Relaxed structures: AlAs0.4375P0.5625/AlP on AlAs0.4375P0.5625(001)

Each layer is strained to the substrate's lattice, and an alloy is one quasirandom cell.

A superlattice of the two layers (Al48As9P39), relaxed in r2SCAN:
96
Lattice="7.8517 0 0 0 7.8517 0 0 0 32.7537" pbc="T T T"
Al 7.814 0.001 0.695
Al 0.002 3.926 0.733
Al 3.925 3.936 0.718
Al 3.962 7.841 0.68
P 1.97 3.934 2.087
P 5.882 3.933 2.067
As 1.969 7.844 2.087
P 5.881 7.844 2.067
Al 5.851 1.965 3.4
Al 5.886 5.886 3.431
Al 2.003 2.004 3.465
Al 1.964 5.849 3.495
P 3.951 1.969 4.817
As 7.83 1.969 4.831
P 3.949 5.883 4.813
P 7.827 5.882 4.814
Al 3.976 3.929 6.17
Al 7.8 3.976 6.219
Al 3.969 7.848 6.162
Al 7.806 7.8 6.211
As 1.978 3.942 7.585
P 5.872 3.942 7.588
As 1.977 7.836 7.584
P 5.872 7.836 7.587
Al 5.885 1.968 8.918
Al 1.964 1.963 9.002
Al 2.011 5.889 9.048
Al 5.841 5.883 8.963
As 3.951 1.971 10.404
As 7.824 1.972 10.402
P 3.953 5.88 10.401
As 7.826 5.881 10.4
Al 3.939 3.974 11.816
Al 3.977 7.803 11.781
Al 7.798 7.85 11.828
Al 7.84 3.929 11.862
P 1.979 3.943 13.18
P 5.873 3.942 13.202
As 1.978 7.837 13.183
P 5.871 7.836 13.206
Al 5.836 1.966 14.527
Al 2.016 2.007 14.55
Al 1.965 5.848 14.602
Al 5.885 5.885 14.579
P 3.932 1.972 15.94
As 7.846 1.971 15.918
P 3.931 5.881 15.941
P 7.846 5.88 15.937
Al 3.934 3.929 17.298
Al 7.844 3.962 17.327
Al 0.002 7.815 17.311
Al 3.925 7.849 17.283
P 1.971 3.932 18.649
P 1.971 7.845 18.645
P 5.882 7.845 18.645
P 5.882 3.932 18.664
Al 1.964 1.962 19.989
Al 5.889 1.959 19.993
Al 1.971 5.889 20.002
Al 5.881 5.893 20.006
P 0.001 1.961 21.338
P 3.925 1.961 21.34
P 0.001 5.89 21.34
P 3.925 5.89 21.355
Al 0.001 0.001 22.688
Al 3.925 0.003 22.693
Al 0.001 3.925 22.686
Al 3.926 3.923 22.691
P 1.962 0.001 24.036
P 5.89 0.001 24.036
P 1.962 3.925 24.035
P 5.89 3.925 24.035
Al 1.963 1.962 25.382
Al 5.89 1.963 25.383
Al 1.963 5.889 25.381
Al 5.889 5.889 25.382
P 0.001 1.961 26.727
P 3.925 1.961 26.729
P 0.001 5.89 26.728
P 3.925 5.89 26.728
Al 0 0.001 28.077
Al 3.926 0 28.079
Al 0.003 3.924 28.07
Al 3.923 3.926 28.072
P 1.962 0.001 29.426
P 5.89 0.002 29.426
P 1.962 3.924 29.423
P 5.89 3.924 29.408
Al 1.963 1.964 30.777
Al 5.889 1.973 30.767
Al 1.957 5.888 30.768
Al 5.895 5.879 30.758
P 3.931 1.972 32.118
P 7.847 1.973 32.12
P 3.931 5.879 32.1
P 7.847 5.879 32.119
